Relaxed structures from a DFT study of SiH3CH2CHCH2 adsorbed on Si-terminated CoSi2(111)

They can include metastable forms and reference structures, such as a clean host or a free molecule. Learned potentials proposed many of the starting structures, and made any amorphous part.

A slab (C3Co36H8Si73), relaxed in rev-vdW-DF2 with the first 54 atoms held:
120
Lattice="11.3475 0 0 -5.6737 9.8272 0 0 0 30" pbc="T T F"
Si 0 2.184 6
Si 3.783 2.184 6
Si 7.565 2.184 6
Si -1.891 5.46 6
Si 1.891 5.46 6
Si 5.674 5.46 6
Si -3.782 8.735 6
Si 0 8.735 6
Si 3.783 8.735 6
Co 1.891 1.092 6.772
Co 5.674 1.092 6.772
Co 9.456 1.092 6.772
Co 0 4.368 6.772
Co 3.783 4.368 6.772
Co 7.565 4.368 6.772
Co -1.891 7.643 6.772
Co 1.891 7.643 6.772
Co 5.674 7.643 6.772
Si 0 0 7.544
Si 3.783 0 7.544
Si 7.565 0 7.544
Si -1.891 3.276 7.544
Si 1.891 3.276 7.544
Si 5.674 3.276 7.544
Si -3.783 6.552 7.544
Si 0 6.552 7.544
Si 3.783 6.552 7.544
Si 1.891 1.092 9.088
Si 5.674 1.092 9.088
Si 9.456 1.092 9.088
Si 0 4.368 9.088
Si 3.783 4.368 9.088
Si 7.565 4.368 9.088
Si -1.891 7.643 9.088
Si 1.891 7.643 9.088
Si 5.674 7.643 9.088
Co 0 0 9.861
Co 3.783 0 9.861
Co 7.565 0 9.861
Co -1.891 3.276 9.861
Co 1.891 3.276 9.861
Co 5.674 3.276 9.861
Co -3.783 6.552 9.861
Co 0 6.552 9.861
Co 3.783 6.552 9.861
Si 0 2.184 10.633
Si 3.783 2.184 10.633
Si 7.565 2.184 10.633
Si -1.891 5.46 10.633
Si 1.891 5.46 10.633
Si 5.674 5.46 10.633
Si -3.782 8.735 10.633
Si 0 8.735 10.633
Si 3.783 8.735 10.633
Si -1.862 3.255 12.18
Si 1.913 3.252 12.194
Si 5.713 3.257 12.195
Si -3.754 6.53 12.189
Si 0.03 6.534 12.188
Si 3.81 6.54 12.19
Si -5.651 9.809 12.191
Si -1.863 9.809 12.189
Si 1.924 9.815 12.195
Co 3.814 2.168 12.936
Co -1.863 5.443 12.94
Co 1.92 5.444 12.932
Co 5.695 5.449 12.932
Co -3.76 8.716 12.932
Co 0.026 8.721 12.938
Co 3.806 8.722 12.941
Co 0.016 2.16 12.956
Co 7.602 2.168 12.961
Si 1.913 1.079 13.694
Si 5.702 1.083 13.714
Si 0.021 4.353 13.693
Si 3.805 4.356 13.708
Si 7.588 4.358 13.695
Si -1.87 7.632 13.701
Si 1.911 7.629 13.71
Si 5.694 7.634 13.719
Si 9.475 1.073 13.753
Si 1.911 5.443 15.245
Si 5.692 5.464 15.247
Si -3.738 8.704 15.234
Si 0.016 8.717 15.248
Si 3.802 8.7 15.245
Si -0.005 2.166 15.272
Si 3.806 2.172 15.251
Si 7.633 2.159 15.286
Si -1.871 5.465 15.255
Co 1.91 1.07 15.987
Co 5.698 1.094 16.018
Co 0.014 4.351 15.983
Co 3.804 4.361 16.011
Co 7.583 4.364 15.982
Co -1.865 7.635 16.012
Co 1.917 7.618 16.02
Co 5.694 7.652 16.035
Co 9.482 1.005 16.115
Si 3.799 -0.001 16.684
Si -1.888 3.313 16.735
Si 1.909 3.267 16.653
Si 5.683 3.284 16.673
Si -3.77 6.539 16.687
Si 0.017 6.53 16.689
Si 3.804 6.532 16.699
Si -5.627 9.818 16.675
Si 1.845 9.774 16.654
C 10.115 1.02 18.193
C 9.46 2.393 18.455
H -0.188 1.093 18.569
H 8.382 2.232 18.641
H 9.637 0.197 18.747
H -0.201 3.41 19.385
C -1.263 3.2 19.602
H -1.762 4.183 19.674
H -0.605 1.083 21.314
Si 9.942 2.344 21.286
H 8.511 2 21.543
H -0.911 3.247 22.366

A slab (C3Co36H8Si73), relaxed in rev-vdW-DF2 with the first 54 atoms held:
120
Lattice="11.3475 0 0 -5.6737 9.8272 0 0 0 30" pbc="T T F"
Si 0 2.184 6
Si 3.783 2.184 6
Si 7.565 2.184 6
Si -1.891 5.46 6
Si 1.891 5.46 6
Si 5.674 5.46 6
Si -3.782 8.735 6
Si 0 8.735 6
Si 3.783 8.735 6
Co 1.891 1.092 6.772
Co 5.674 1.092 6.772
Co 9.456 1.092 6.772
Co 0 4.368 6.772
Co 3.783 4.368 6.772
Co 7.565 4.368 6.772
Co -1.891 7.643 6.772
Co 1.891 7.643 6.772
Co 5.674 7.643 6.772
Si 0 0 7.544
Si 3.783 0 7.544
Si 7.565 0 7.544
Si -1.891 3.276 7.544
Si 1.891 3.276 7.544
Si 5.674 3.276 7.544
Si -3.783 6.552 7.544
Si 0 6.552 7.544
Si 3.783 6.552 7.544
Si 1.891 1.092 9.088
Si 5.674 1.092 9.088
Si 9.456 1.092 9.088
Si 0 4.368 9.088
Si 3.783 4.368 9.088
Si 7.565 4.368 9.088
Si -1.891 7.643 9.088
Si 1.891 7.643 9.088
Si 5.674 7.643 9.088
Co 0 0 9.861
Co 3.783 0 9.861
Co 7.565 0 9.861
Co -1.891 3.276 9.861
Co 1.891 3.276 9.861
Co 5.674 3.276 9.861
Co -3.783 6.552 9.861
Co 0 6.552 9.861
Co 3.783 6.552 9.861
Si 0 2.184 10.633
Si 3.783 2.184 10.633
Si 7.565 2.184 10.633
Si -1.891 5.46 10.633
Si 1.891 5.46 10.633
Si 5.674 5.46 10.633
Si -3.782 8.735 10.633
Si 0 8.735 10.633
Si 3.783 8.735 10.633
Si 0.023 0.008 12.196
Si -1.864 3.263 12.187
Si 1.912 3.261 12.185
Si 5.698 3.267 12.184
Si -3.736 6.525 12.198
Si 0.022 6.536 12.188
Si 3.783 6.523 12.196
Si -1.869 9.81 12.185
Si 1.917 9.809 12.185
Co 3.806 2.172 12.921
Co 7.587 2.171 12.921
Co 5.697 5.452 12.923
Co -3.762 8.719 12.927
Co 0.023 8.72 12.928
Co 3.806 8.716 12.929
Co 0.021 2.204 12.978
Co -1.837 5.429 12.979
Co 1.878 5.429 12.972
Si 1.913 1.081 13.694
Si 5.691 1.079 13.692
Si 9.47 1.079 13.695
Si 3.799 4.356 13.696
Si 7.582 4.355 13.7
Si -1.873 7.634 13.706
Si 1.907 7.632 13.709
Si 5.692 7.633 13.706
Si 0.016 4.355 13.831
Si 3.834 2.157 15.216
Si 7.54 2.159 15.215
Si 5.684 5.454 15.234
Si -3.77 8.735 15.242
Si 0.013 8.743 15.234
Si 3.792 8.73 15.245
Si 0.009 2.184 15.295
Si -1.853 5.438 15.294
Si 1.881 5.44 15.282
Co 1.907 1.1 15.988
Co 5.685 1.076 16.005
Co 9.456 1.092 15.989
Co 3.79 4.357 15.989
Co 7.575 4.356 15.995
Co -1.891 7.632 16.006
Co 1.909 7.626 16.015
Co 5.682 7.641 16.013
Co 0.003 4.339 16.396
Si 1.99 3.24 16.654
Si 9.37 3.231 16.654
Si 5.677 3.271 16.691
Si 3.805 6.54 16.683
Si 7.551 6.545 16.675
Si 0.006 6.66 16.67
Si -5.667 9.825 16.672
Si -1.891 9.823 16.692
Si 1.9 9.818 16.695
C 0.834 3.976 18.286
C -0.656 3.939 18.375
H -0.974 2.918 18.663
H 1.314 4.88 18.684
H 1.272 3.074 18.756
H -2.373 5.194 18.85
H -0.811 5.958 19.148
C -1.348 4.996 19.213
Si -1.468 4.468 21.029
H 9.115 3.188 21.112
H -0.098 4.241 21.578
H -2.159 5.52 21.827

A slab (C3Co36H8Si73), relaxed in rev-vdW-DF2 with the first 54 atoms held:
120
Lattice="11.3475 0 0 -5.6737 9.8272 0 0 0 30" pbc="T T F"
Si 0 2.184 6
Si 3.783 2.184 6
Si 7.565 2.184 6
Si -1.891 5.46 6
Si 1.891 5.46 6
Si 5.674 5.46 6
Si -3.782 8.735 6
Si 0 8.735 6
Si 3.783 8.735 6
Co 1.891 1.092 6.772
Co 5.674 1.092 6.772
Co 9.456 1.092 6.772
Co 0 4.368 6.772
Co 3.783 4.368 6.772
Co 7.565 4.368 6.772
Co -1.891 7.643 6.772
Co 1.891 7.643 6.772
Co 5.674 7.643 6.772
Si 0 0 7.544
Si 3.783 0 7.544
Si 7.565 0 7.544
Si -1.891 3.276 7.544
Si 1.891 3.276 7.544
Si 5.674 3.276 7.544
Si -3.783 6.552 7.544
Si 0 6.552 7.544
Si 3.783 6.552 7.544
Si 1.891 1.092 9.088
Si 5.674 1.092 9.088
Si 9.456 1.092 9.088
Si 0 4.368 9.088
Si 3.783 4.368 9.088
Si 7.565 4.368 9.088
Si -1.891 7.643 9.088
Si 1.891 7.643 9.088
Si 5.674 7.643 9.088
Co 0 0 9.861
Co 3.783 0 9.861
Co 7.565 0 9.861
Co -1.891 3.276 9.861
Co 1.891 3.276 9.861
Co 5.674 3.276 9.861
Co -3.783 6.552 9.861
Co 0 6.552 9.861
Co 3.783 6.552 9.861
Si 0 2.184 10.633
Si 3.783 2.184 10.633
Si 7.565 2.184 10.633
Si -1.891 5.46 10.633
Si 1.891 5.46 10.633
Si 5.674 5.46 10.633
Si -3.782 8.735 10.633
Si 0 8.735 10.633
Si 3.783 8.735 10.633
Si -1.863 3.263 12.185
Si 1.917 3.287 12.196
Si 5.696 3.26 12.184
Si -3.757 6.539 12.186
Si 0.025 6.54 12.189
Si 3.806 6.538 12.187
Si -1.848 9.804 12.197
Si 1.917 9.808 12.186
Si 5.683 9.802 12.195
Co 0.029 2.172 12.929
Co 3.802 2.171 12.925
Co 7.588 2.171 12.923
Co -1.867 5.447 12.931
Co 5.695 5.445 12.923
Co -3.756 8.723 12.931
Co 1.911 5.483 12.97
Co 0.047 8.707 12.968
Co 3.783 8.706 12.971
Si 1.912 1.082 13.708
Si 5.693 1.083 13.699
Si 9.473 1.084 13.692
Si 0.018 4.358 13.709
Si 3.801 4.36 13.704
Si 7.585 4.358 13.694
Si -1.872 7.633 13.713
Si 5.696 7.629 13.703
Si 1.911 7.638 13.82
Si 0.011 2.174 15.244
Si 3.798 2.179 15.237
Si 7.576 2.214 15.221
Si -1.89 5.442 15.235
Si 5.72 5.429 15.22
Si -3.769 8.722 15.247
Si 1.905 5.477 15.279
Si 0.036 8.713 15.276
Si 3.795 8.724 15.286
Co 1.905 1.085 16.013
Co 5.692 1.083 15.995
Co 9.453 1.083 15.983
Co 0.026 4.354 16.013
Co 3.796 4.368 16.001
Co 7.585 4.365 16.007
Co 5.681 7.624 16.002
Co -1.876 7.65 16.02
Co 1.93 7.645 16.328
Si 0.013 0 16.663
Si 3.788 0.016 16.688
Si 7.555 0.078 16.664
Si -1.877 3.265 16.691
Si 1.914 3.259 16.685
Si 5.681 3.269 16.692
Si -0.092 6.484 16.669
Si 3.862 6.489 16.671
Si -3.773 6.55 16.698
C 2.517 7.184 18.276
C 1.83 8.508 18.357
H 1.959 6.309 18.633
H 0.757 8.431 18.583
H 3.498 7.232 18.785
H 3.59 9.625 19.049
H 7.759 0.707 19.201
C 2.52 9.523 19.291
Si 2.314 8.99 21.104
H 2.992 7.681 21.338
H 0.859 8.839 21.4
H 8.583 0.2 21.995

A slab (C3Co36H8Si73), relaxed in rev-vdW-DF2 with the first 54 atoms held:
120
Lattice="11.3475 0 0 -5.6737 9.8272 0 0 0 30" pbc="T T F"
Si 0 2.184 6
Si 3.783 2.184 6
Si 7.565 2.184 6
Si -1.891 5.46 6
Si 1.891 5.46 6
Si 5.674 5.46 6
Si -3.782 8.735 6
Si 0 8.735 6
Si 3.783 8.735 6
Co 1.891 1.092 6.772
Co 5.674 1.092 6.772
Co 9.456 1.092 6.772
Co 0 4.368 6.772
Co 3.783 4.368 6.772
Co 7.565 4.368 6.772
Co -1.891 7.643 6.772
Co 1.891 7.643 6.772
Co 5.674 7.643 6.772
Si 0 0 7.544
Si 3.783 0 7.544
Si 7.565 0 7.544
Si -1.891 3.276 7.544
Si 1.891 3.276 7.544
Si 5.674 3.276 7.544
Si -3.783 6.552 7.544
Si 0 6.552 7.544
Si 3.783 6.552 7.544
Si 1.891 1.092 9.088
Si 5.674 1.092 9.088
Si 9.456 1.092 9.088
Si 0 4.368 9.088
Si 3.783 4.368 9.088
Si 7.565 4.368 9.088
Si -1.891 7.643 9.088
Si 1.891 7.643 9.088
Si 5.674 7.643 9.088
Co 0 0 9.861
Co 3.783 0 9.861
Co 7.565 0 9.861
Co -1.891 3.276 9.861
Co 1.891 3.276 9.861
Co 5.674 3.276 9.861
Co -3.783 6.552 9.861
Co 0 6.552 9.861
Co 3.783 6.552 9.861
Si 0 2.184 10.633
Si 3.783 2.184 10.633
Si 7.565 2.184 10.633
Si -1.891 5.46 10.633
Si 1.891 5.46 10.633
Si 5.674 5.46 10.633
Si -3.782 8.735 10.633
Si 0 8.735 10.633
Si 3.783 8.735 10.633
Si -1.86 3.262 12.181
Si 1.918 3.264 12.19
Si 5.706 3.261 12.189
Si -3.746 6.525 12.197
Si 0.027 6.529 12.195
Si 3.807 6.53 12.191
Si -5.644 9.822 12.193
Si -1.862 9.812 12.189
Si 1.922 9.811 12.187
Co 3.808 2.174 12.932
Co 7.592 2.169 12.939
Co 1.914 5.443 12.942
Co 5.696 5.443 12.934
Co -3.756 8.717 12.934
Co 0.026 8.721 12.935
Co 3.811 8.716 12.931
Co 0.027 2.183 12.957
Co -1.859 5.435 12.965
Si 1.911 1.08 13.695
Si 5.694 1.081 13.7
Si 9.478 1.081 13.687
Si 3.802 4.354 13.72
Si 7.586 4.351 13.704
Si -1.871 7.627 13.707
Si 1.913 7.632 13.707
Si 5.695 7.627 13.708
Si 0.026 4.361 13.757
Si 3.829 2.161 15.234
Si 5.686 5.436 15.25
Si 1.934 5.459 15.244
Si -3.766 8.725 15.248
Si 0.023 8.738 15.243
Si 3.806 8.72 15.243
Si 0.008 2.198 15.272
Si 7.572 2.166 15.255
Si -1.833 5.417 15.295
Co 1.913 1.09 15.99
Co 5.693 1.077 16.011
Co 9.473 1.081 15.97
Co 3.787 4.345 16.035
Co 7.59 4.351 15.998
Co -1.886 7.633 16.008
Co 1.923 7.632 16.015
Co 5.69 7.625 16.01
Co 0.088 4.392 16.123
Si 0.015 6.629 16.641
Si 1.923 3.238 16.679
Si 5.693 3.274 16.691
Si 3.809 6.54 16.699
Si 7.565 6.542 16.671
Si -5.659 9.814 16.651
Si -1.885 9.819 16.682
Si 1.915 9.82 16.684
Si 9.438 3.246 16.752
C 0.441 3.86 18.193
C -1.038 3.506 18.497
H 1.075 3.067 18.653
H 0.767 4.795 18.67
H -1.702 5.552 18.856
H -1.098 2.52 18.987
H 8.537 4.316 19.445
C -1.739 4.564 19.353
Si -1.036 4.738 21.103
H 0.35 5.295 21.081
H -0.992 3.393 21.753
H -1.903 5.648 21.906

A slab (C3Co36H8Si73), relaxed in rev-vdW-DF2 with the first 54 atoms held:
120
Lattice="11.3475 0 0 -5.6737 9.8272 0 0 0 30" pbc="T T F"
Si 0 2.184 6
Si 3.783 2.184 6
Si 7.565 2.184 6
Si -1.891 5.46 6
Si 1.891 5.46 6
Si 5.674 5.46 6
Si -3.782 8.735 6
Si 0 8.735 6
Si 3.783 8.735 6
Co 1.891 1.092 6.772
Co 5.674 1.092 6.772
Co 9.456 1.092 6.772
Co 0 4.368 6.772
Co 3.783 4.368 6.772
Co 7.565 4.368 6.772
Co -1.891 7.643 6.772
Co 1.891 7.643 6.772
Co 5.674 7.643 6.772
Si 0 0 7.544
Si 3.783 0 7.544
Si 7.565 0 7.544
Si -1.891 3.276 7.544
Si 1.891 3.276 7.544
Si 5.674 3.276 7.544
Si -3.783 6.552 7.544
Si 0 6.552 7.544
Si 3.783 6.552 7.544
Si 1.891 1.092 9.088
Si 5.674 1.092 9.088
Si 9.456 1.092 9.088
Si 0 4.368 9.088
Si 3.783 4.368 9.088
Si 7.565 4.368 9.088
Si -1.891 7.643 9.088
Si 1.891 7.643 9.088
Si 5.674 7.643 9.088
Co 0 0 9.861
Co 3.783 0 9.861
Co 7.565 0 9.861
Co -1.891 3.276 9.861
Co 1.891 3.276 9.861
Co 5.674 3.276 9.861
Co -3.783 6.552 9.861
Co 0 6.552 9.861
Co 3.783 6.552 9.861
Si 0 2.184 10.633
Si 3.783 2.184 10.633
Si 7.565 2.184 10.633
Si -1.891 5.46 10.633
Si 1.891 5.46 10.633
Si 5.674 5.46 10.633
Si -3.782 8.735 10.633
Si 0 8.735 10.633
Si 3.783 8.735 10.633
Si -1.856 3.256 12.193
Si 1.927 3.256 12.193
Si 5.71 3.256 12.187
Si -3.747 6.531 12.194
Si 0.032 6.53 12.191
Si 3.816 6.531 12.193
Si -5.64 9.808 12.194
Si -1.856 9.809 12.193
Si 1.925 9.808 12.193
Co 0.033 2.166 12.942
Co 3.816 2.167 12.942
Co 7.6 2.165 12.938
Co -1.86 5.44 12.936
Co 1.919 5.442 12.935
Co 5.706 5.442 12.94
Co -3.751 8.718 12.939
Co 0.031 8.714 12.932
Co 3.813 8.718 12.94
Si 1.917 1.078 13.713
Si 5.702 1.077 13.702
Si 9.483 1.077 13.716
Si 0.025 4.353 13.715
Si 3.809 4.353 13.702
Si 7.588 4.35 13.712
Si -1.865 7.627 13.71
Si 1.916 7.628 13.712
Si 5.699 7.629 13.709
Si -1.868 5.439 15.25
Si 0.027 8.717 15.246
Si 0.024 2.17 15.261
Si 3.809 2.171 15.266
Si 7.593 2.167 15.256
Si 1.912 5.445 15.251
Si 5.696 5.448 15.261
Si -3.755 8.723 15.256
Si 3.806 8.724 15.258
Co 1.915 1.08 16.018
Co 5.697 1.075 15.996
Co 9.48 1.081 16.023
Co 0.02 4.355 16.021
Co 3.807 4.356 15.998
Co 7.577 4.351 16.015
Co -1.864 7.625 16.012
Co 1.911 7.628 16.016
Co 5.698 7.636 16.011
Si -1.879 3.271 16.697
Si 1.911 3.27 16.686
Si 5.691 3.257 16.725
Si -3.759 6.542 16.666
Si 0.017 6.54 16.697
Si 3.798 6.543 16.678
Si -5.656 9.818 16.699
Si -1.873 9.81 16.676
Si 1.906 9.814 16.686
H 5.011 1.986 19.066
C 5.714 2.818 19.105
H 6.777 2.562 19.152
H 5.787 6.146 19.196
H 7.193 5.041 19.346
C 5.282 4.08 19.411
H 4.202 4.265 19.428
C 6.159 5.226 19.683
Si 6.216 5.601 21.551
H 7.051 6.816 21.767
H 4.834 5.843 22.054
H 6.808 4.438 22.27
